Relaxed structures: Fm-3m GdSb(100) on Fm-3m ZrN(100)

5 cells of GdSb(100) on 9 of ZrN(100), with [031] along [011]; the film is strained by −1.3% and −1.3% in the plane and +0.5% along its normal. The learned potential PET-MAD placed the film on the substrate, for up to three pairs of terminations. DFT then relaxed up to 6 Å on each side of the interface, with the rest of the substrate held and the rest of the film rigid, and the same atoms of each slab alone.

The interface (20 Gd, 54 N, 20 Sb and 54 Zr atoms), relaxed in r2SCAN+rVV10:
148
Lattice="9.716 0 0 0 9.716 0 0 0 38.4" pbc="T T F"
N 0.004 0.001 7.157
N 3.243 0.001 7.157
N 6.482 0.001 7.157
N 0.004 3.24 7.157
N 3.243 3.24 7.157
N 6.482 3.24 7.157
N 0.004 6.478 7.157
N 3.243 6.478 7.157
N 6.482 6.478 7.157
Zr 1.621 1.62 7.361
Zr 4.859 1.62 7.361
Zr 8.098 1.62 7.361
Zr 1.621 4.858 7.361
Zr 4.859 4.858 7.361
Zr 8.098 4.858 7.361
Zr 1.621 8.097 7.361
Zr 4.859 8.097 7.361
Zr 8.098 8.097 7.361
N 1.621 1.619 9.512
N 4.86 1.619 9.512
N 8.099 1.619 9.512
Zr 0 3.237 9.545
Zr 3.238 3.237 9.545
Zr 6.477 3.237 9.545
N 1.621 4.857 9.512
N 4.86 4.857 9.512
N 8.099 4.857 9.512
Zr 0 6.476 9.545
Zr 3.238 6.476 9.545
Zr 6.477 6.476 9.545
N 1.621 8.096 9.512
N 4.86 8.096 9.512
N 8.099 8.096 9.512
Zr 0 9.715 9.545
Zr 3.238 9.715 9.545
Zr 6.477 9.715 9.545
N 0 0 11.822
N 3.239 0 11.822
N 6.477 0 11.822
Zr 1.619 1.619 11.822
Zr 4.858 1.619 11.822
Zr 8.097 1.619 11.822
N 0 3.239 11.822
N 3.239 3.239 11.822
N 6.477 3.239 11.822
Zr 1.619 4.858 11.822
Zr 4.858 4.858 11.822
Zr 8.097 4.858 11.822
N 0 6.477 11.822
N 3.239 6.477 11.822
N 6.477 6.477 11.822
Zr 1.619 8.097 11.822
Zr 4.858 8.097 11.822
Zr 8.097 8.097 11.822
Zr 0 0 14.112
Zr 3.239 0 14.112
Zr 6.477 0 14.112
N 1.619 1.619 14.112
N 4.858 1.619 14.112
N 8.097 1.619 14.112
Zr 0 3.239 14.112
Zr 3.239 3.239 14.112
Zr 6.477 3.239 14.112
N 1.619 4.858 14.112
N 4.858 4.858 14.112
N 8.097 4.858 14.112
Zr 0 6.477 14.112
Zr 3.239 6.477 14.112
Zr 6.477 6.477 14.112
N 1.619 8.097 14.112
N 4.858 8.097 14.112
N 8.097 8.097 14.112
Zr 1.628 1.637 16.371
Zr 4.848 1.601 16.363
Zr 8.114 1.61 16.37
N 3.243 3.247 16.448
N 6.472 3.227 16.449
Zr 8.088 4.84 16.371
Zr 1.601 4.865 16.373
Zr 4.864 4.874 16.364
N 9.706 6.482 16.448
Zr 1.636 8.089 16.363
Zr 4.858 8.094 16.424
Zr 8.079 8.105 16.364
N 0.01 9.71 16.449
N 3.234 0.003 16.461
N 6.481 0.003 16.458
N 0 3.238 16.461
N 3.233 6.472 16.46
N 6.481 6.471 16.457
N 4.826 1.635 18.566
N 8.123 1.601 18.642
Zr 6.462 3.177 18.628
Zr 3.254 3.295 18.637
N 4.891 4.839 18.567
N 8.081 4.826 18.642
Zr 9.656 6.495 18.633
N 1.601 8.065 18.561
N 8.114 8.13 18.572
Zr 0.058 9.703 18.633
Zr 3.23 0.006 18.699
Zr 6.486 0.005 18.699
N 1.638 1.646 18.654
Zr 9.715 3.239 18.739
N 1.586 4.874 18.655
Zr 3.225 6.464 18.7
Zr 6.486 6.462 18.7
N 4.857 8.09 18.889
Sb 5.846 1.304 21.6
Sb 3.841 5.068 21.595
Sb 7.816 7.035 21.599
Gd 4.844 8.054 21.587
Sb 1.865 9.04 21.596
Sb 9.689 3.178 21.794
Gd 8.685 0.293 22.024
Gd 2.855 2.17 22.008
Gd 6.814 4.198 22.028
Gd 0.997 6.051 22.011
Sb 4.838 8.035 24.817
Gd 5.808 1.205 24.881
Gd 9.698 3.179 24.938
Gd 3.865 5.149 24.88
Gd 7.725 7.064 24.882
Gd 1.953 9.008 24.879
Sb 8.733 0.248 24.976
Sb 2.91 2.214 24.969
Sb 6.766 4.141 24.978
Sb 0.944 6.108 24.97
Sb 5.81 1.236 27.983
Sb 9.696 3.179 27.983
Sb 3.867 5.122 27.983
Sb 7.753 7.065 27.983
Sb 1.923 9.008 27.983
Gd 8.725 0.263 28.065
Gd 2.895 2.206 28.065
Gd 6.782 4.149 28.065
Gd 0.952 6.092 28.065
Gd 4.839 8.036 28.065
Gd 5.806 1.236 30.975
Gd 9.693 3.179 30.975
Gd 3.863 5.122 30.975
Gd 7.75 7.065 30.975
Gd 1.92 9.008 30.975
Sb 8.724 0.264 31.239
Sb 2.894 2.207 31.239
Sb 6.781 4.151 31.239
Sb 0.951 6.094 31.239
Sb 4.838 8.037 31.239

The strained slab of Fm-3m GdSb(100) alone (20 Gd and 20 Sb atoms), relaxed in r2SCAN+rVV10:
40
Lattice="9.716 0 0 0 9.716 0 0 0 23.04" pbc="T T F"
Sb 5.802 1.213 6.722
Sb 9.688 3.157 6.722
Sb 3.859 5.1 6.722
Sb 7.745 7.043 6.722
Sb 1.915 8.986 6.722
Gd 8.717 0.242 6.959
Gd 2.887 2.185 6.959
Gd 6.773 4.128 6.959
Gd 0.944 6.071 6.959
Gd 4.83 8.015 6.959
Gd 5.802 1.213 9.903
Gd 9.688 3.156 9.903
Gd 3.858 5.099 9.903
Gd 7.745 7.042 9.903
Gd 1.915 8.986 9.903
Sb 8.716 0.241 9.995
Sb 2.887 2.184 9.995
Sb 6.773 4.128 9.995
Sb 0.944 6.071 9.995
Sb 4.83 8.014 9.995
Sb 5.801 1.212 13.025
Sb 9.688 3.155 13.025
Sb 3.858 5.099 13.025
Sb 7.744 7.042 13.025
Sb 1.915 8.985 13.025
Gd 8.716 0.24 13.107
Gd 2.887 2.183 13.107
Gd 6.773 4.126 13.107
Gd 0.944 6.069 13.107
Gd 4.83 8.012 13.107
Gd 5.798 1.212 16.018
Gd 9.684 3.156 16.018
Gd 3.855 5.099 16.018
Gd 7.741 7.042 16.018
Gd 1.911 8.985 16.018
Sb 8.715 0.241 16.282
Sb 2.886 2.184 16.282
Sb 6.772 4.127 16.282
Sb 0.943 6.071 16.282
Sb 4.829 8.014 16.282
